Relaxed surfaces of CoRh2Hf3Bi3 (Imm2)

Miller indices refer to the conventional cell with roughly a = 4.5 Å, b = 13.4 Å, c = 6.3 Å. A slab's termination, or an adsorbate's site, needn't be the most stable one. Unless it was free, the lattice is the bulk crystal's, which may come from another functional.

A (010) slab (6 Bi, 2 Co, 6 Hf and 4 Rh atoms), relaxed in r2SCAN:
18
Lattice="4.4568 0 0 0 6.3187 0 0 0 26.1214" pbc="T T F"
Bi 2.228 1.756 7.273
Hf 2.228 4.747 7.727
Rh 0 6.245 7.661
Hf 0 1.545 9.618
Co 2.228 3.2 9.707
Bi 0 4.597 9.802
Bi 2.228 1.615 11.852
Rh 0 6.301 11.948
Hf 2.228 4.731 11.955
Hf 0 1.572 14.167
Rh 2.228 3.142 14.173
Bi 0 4.774 14.269
Bi 2.228 1.438 16.319
Co 0 0.041 16.414
Hf 2.228 4.704 16.503
Hf 0 1.587 18.395
Rh 2.228 3.086 18.46
Bi 0 4.915 18.849

A (130) slab (24 Bi, 8 Co, 24 Hf and 16 Rh atoms), relaxed in r2SCAN:
72
Lattice="6.3187 0 0 0 18.908 0 0 0 27.6194" pbc="T T F"
Rh 0.011 9.44 7.832
Rh 6.269 15.802 7.817
Co 0.029 3.121 7.948
Bi 4.559 4.866 8.727
Bi 1.719 1.322 8.834
Bi 1.787 14.014 8.769
Bi 1.838 7.699 8.879
Bi 4.499 11.179 8.874
Bi 4.55 17.644 8.889
Hf 1.404 4.505 9.23
Hf 1.492 10.836 9.25
Hf 4.855 14.365 9.229
Hf 5.013 1.705 9.298
Hf 4.841 8.06 9.266
Hf 1.332 17.256 9.301
Rh 3.152 3.124 10.667
Rh 6.297 6.298 10.667
Co 3.167 9.446 10.709
Rh 0.004 12.615 10.66
Rh 3.154 15.788 10.687
Co 0.009 18.901 10.737
Hf 1.554 1.552 12.142
Hf 1.586 7.889 12.144
Hf 4.732 11.004 12.138
Hf 4.731 4.73 12.154
Hf 1.575 14.203 12.173
Hf 4.766 17.339 12.172
Bi 4.759 1.532 12.278
Bi 1.628 4.775 12.31
Bi 4.656 7.862 12.3
Bi 1.617 11.001 12.257
Bi 4.783 14.227 12.327
Bi 1.507 17.323 12.329
Rh 6.313 3.169 13.8
Co 3.163 6.304 13.795
Rh 6.315 9.44 13.808
Rh 3.155 12.619 13.811
Co 0.003 15.755 13.825
Rh 3.154 18.89 13.82
Bi 1.6 1.619 15.342
Bi 4.667 4.736 15.29
Bi 1.624 7.832 15.292
Bi 1.497 14.197 15.32
Bi 4.787 17.284 15.309
Hf 1.607 4.72 15.448
Hf 4.734 7.856 15.447
Bi 4.776 11.058 15.363
Hf 4.714 1.599 15.478
Hf 1.572 11.056 15.482
Hf 4.745 14.17 15.475
Hf 1.571 17.329 15.465
Co 3.168 3.158 16.883
Rh 6.313 6.272 16.933
Co 0.008 12.613 16.91
Rh 6.311 0.027 16.953
Rh 3.164 9.444 16.959
Rh 3.138 15.761 16.952
Hf 1.854 1.446 18.321
Hf 4.492 4.803 18.319
Hf 1.696 7.694 18.391
Hf 4.651 11.224 18.37
Hf 1.681 13.999 18.354
Hf 4.564 17.555 18.39
Bi 1.391 4.416 18.73
Bi 1.339 10.881 18.746
Bi 4.997 14.36 18.74
Bi 4.879 1.829 18.785
Bi 4.947 8.045 18.851
Bi 1.399 17.193 18.893
Co 3.188 0.03 19.671
Rh 3.11 6.257 19.802
Rh 3.171 12.62 19.787

A (100) slab (15 Bi, 5 Co, 15 Hf and 10 Rh atoms), relaxed in r2SCAN:
45
Lattice="6.3187 0 0 0 13.3696 0 0 0 23.9135" pbc="T T F"
Bi 4.634 2.126 7.19
Bi 4.634 11.244 7.19
Bi 4.537 6.685 7.281
Rh 0.035 4.419 7.642
Rh 0.035 8.951 7.642
Co 0.027 0 7.734
Hf 1.474 2.145 7.664
Hf 1.535 6.685 7.714
Hf 1.474 11.225 7.664
Hf 4.792 4.485 9.646
Hf 4.792 8.884 9.646
Hf 4.837 0 9.66
Rh 3.171 2.222 9.708
Co 3.122 6.685 9.712
Rh 3.171 11.147 9.708
Bi 1.594 0 9.823
Bi 1.689 4.491 9.773
Bi 1.689 8.879 9.773
Co 0.074 0 11.957
Hf 1.598 2.215 11.957
Bi 4.814 2.163 11.957
Rh 0.022 4.47 11.957
Hf 1.583 6.685 11.957
Bi 4.652 6.685 11.957
Rh 0.022 8.9 11.957
Hf 1.598 11.154 11.957
Bi 4.814 11.207 11.957
Bi 1.594 0 14.09
Bi 1.689 4.491 14.141
Bi 1.689 8.879 14.141
Rh 3.171 2.222 14.205
Co 3.122 6.685 14.201
Rh 3.171 11.147 14.205
Hf 4.837 0 14.253
Hf 4.792 4.485 14.267
Hf 4.792 8.884 14.267
Co 0.027 0 16.179
Hf 1.474 2.145 16.249
Hf 1.535 6.685 16.2
Hf 1.474 11.225 16.249
Rh 0.035 4.419 16.271
Rh 0.035 8.951 16.271
Bi 4.537 6.685 16.632
Bi 4.634 2.126 16.723
Bi 4.634 11.244 16.723

A (132) slab (15 Bi, 5 Co, 15 Hf and 10 Rh atoms), relaxed in r2SCAN with the first 9 atoms held:
45
Lattice="7.7223 0 0 0.013 10.926 0 0 0 24.0354" pbc="T T F"
Hf 7.703 2.731 11.993
Rh 2.584 3.638 12.016
Bi 5.179 4.588 11.962
Hf 2.604 6.373 12.019
Co 5.145 7.268 12.026
Bi 7.66 8.163 12.015
Hf 5.144 9.994 12.033
Rh 7.723 10.922 12.006
Bi 2.603 0.879 12.073
Bi 0.168 8.19 7.24
Bi 2.626 0.773 7.254
Bi 5.362 4.405 7.322
Rh 2.576 3.652 7.696
Hf 2.689 6.321 7.722
Rh 5.177 7.291 7.706
Hf 5.296 9.98 7.722
Hf 0.059 2.625 7.771
Co 7.72 10.917 7.783
Hf 3.873 2.773 9.7
Hf 6.398 6.351 9.732
Hf 1.243 10.049 9.693
Rh 3.88 -0.001 9.761
Bi 6.411 0.971 9.822
Co 6.476 3.6 9.786
Bi 1.195 4.548 9.829
Rh 1.314 7.26 9.758
Bi 3.871 8.205 9.891
Bi 3.857 8.231 14.14
Bi 6.334 0.913 14.195
Bi 1.272 4.552 14.225
Hf 3.805 2.722 14.335
Rh 6.439 3.627 14.262
Hf 6.388 6.39 14.297
Rh 1.314 7.271 14.26
Hf 1.307 10.037 14.332
Co 3.916 10.856 14.265
Rh 7.72 0.007 16.327
Hf 0.13 2.667 16.308
Co 2.578 3.61 16.257
Hf 2.666 6.253 16.308
Rh 5.133 7.258 16.325
Hf 5.202 9.953 16.263
Bi 2.762 0.845 16.68
Bi 5.204 4.388 16.789
Bi 0.159 8.068 16.811

A (001) slab (24 Bi, 8 Co, 24 Hf and 16 Rh atoms), relaxed in r2SCAN with the first 30 atoms held:
72
Lattice="8.9135 0 0 4.4568 13.3696 0 0 0 27.658" pbc="T T F"
Hf 2.228 4.482 12.232
Hf 6.685 4.482 12.232
Bi 4.457 6.685 12.17
Bi 8.914 6.685 12.17
Hf 6.685 8.887 12.232
Hf 11.142 8.887 12.232
Hf 2.228 0 12.27
Hf 6.685 0 12.27
Bi 4.457 2.17 12.286
Bi 8.914 2.17 12.286
Bi 4.457 11.199 12.286
Bi 8.914 11.199 12.286
Co 0 0 13.839
Co 4.457 0 13.839
Rh 4.457 4.467 13.819
Rh 8.914 4.467 13.819
Rh 4.457 8.903 13.819
Rh 8.914 8.903 13.819
Bi 2.228 0 15.329
Bi 6.685 0 15.329
Hf 4.457 2.202 15.392
Hf 8.914 2.202 15.392
Bi 2.228 4.514 15.445
Bi 6.685 4.514 15.445
Hf 4.457 6.685 15.429
Hf 8.914 6.685 15.429
Bi 6.685 8.855 15.445
Bi 11.142 8.855 15.445
Hf 4.457 11.167 15.392
Hf 8.914 11.167 15.392
Rh 8.914 4.457 7.801
Rh 4.457 8.912 7.801
Co 4.457 0 7.942
Bi 1.984 0 8.766
Bi 6.93 0 8.766
Bi 2.503 4.524 8.915
Bi 6.411 4.524 8.915
Bi 6.96 8.845 8.915
Bi 10.867 8.845 8.915
Hf 4.457 1.974 9.23
Hf 8.914 2.43 9.199
Hf 8.914 6.505 9.248
Hf 4.457 6.865 9.248
Hf 4.457 10.94 9.199
Hf 8.914 11.396 9.23
Rh 2.221 2.226 10.685
Rh 6.693 2.226 10.685
Co 2.228 6.685 10.716
Co 6.685 6.685 10.716
Rh 6.677 11.143 10.685
Rh 11.15 11.143 10.685
Rh 2.223 2.23 16.951
Rh 6.691 2.23 16.951
Co 2.228 6.685 16.958
Co 6.685 6.685 16.958
Rh 6.68 11.14 16.951
Rh 11.148 11.14 16.951
Hf 1.97 0 18.416
Hf 6.944 0 18.416
Hf 2.411 4.495 18.426
Hf 6.503 4.495 18.426
Hf 6.868 8.875 18.426
Hf 10.959 8.875 18.426
Bi 8.914 6.421 18.643
Bi 4.457 6.949 18.643
Bi 4.457 1.936 18.841
Bi 8.914 11.433 18.841
Bi 8.914 2.477 18.887
Bi 4.457 10.893 18.887
Co 0 0 19.717
Rh 4.457 4.482 19.834
Rh 8.914 8.888 19.834
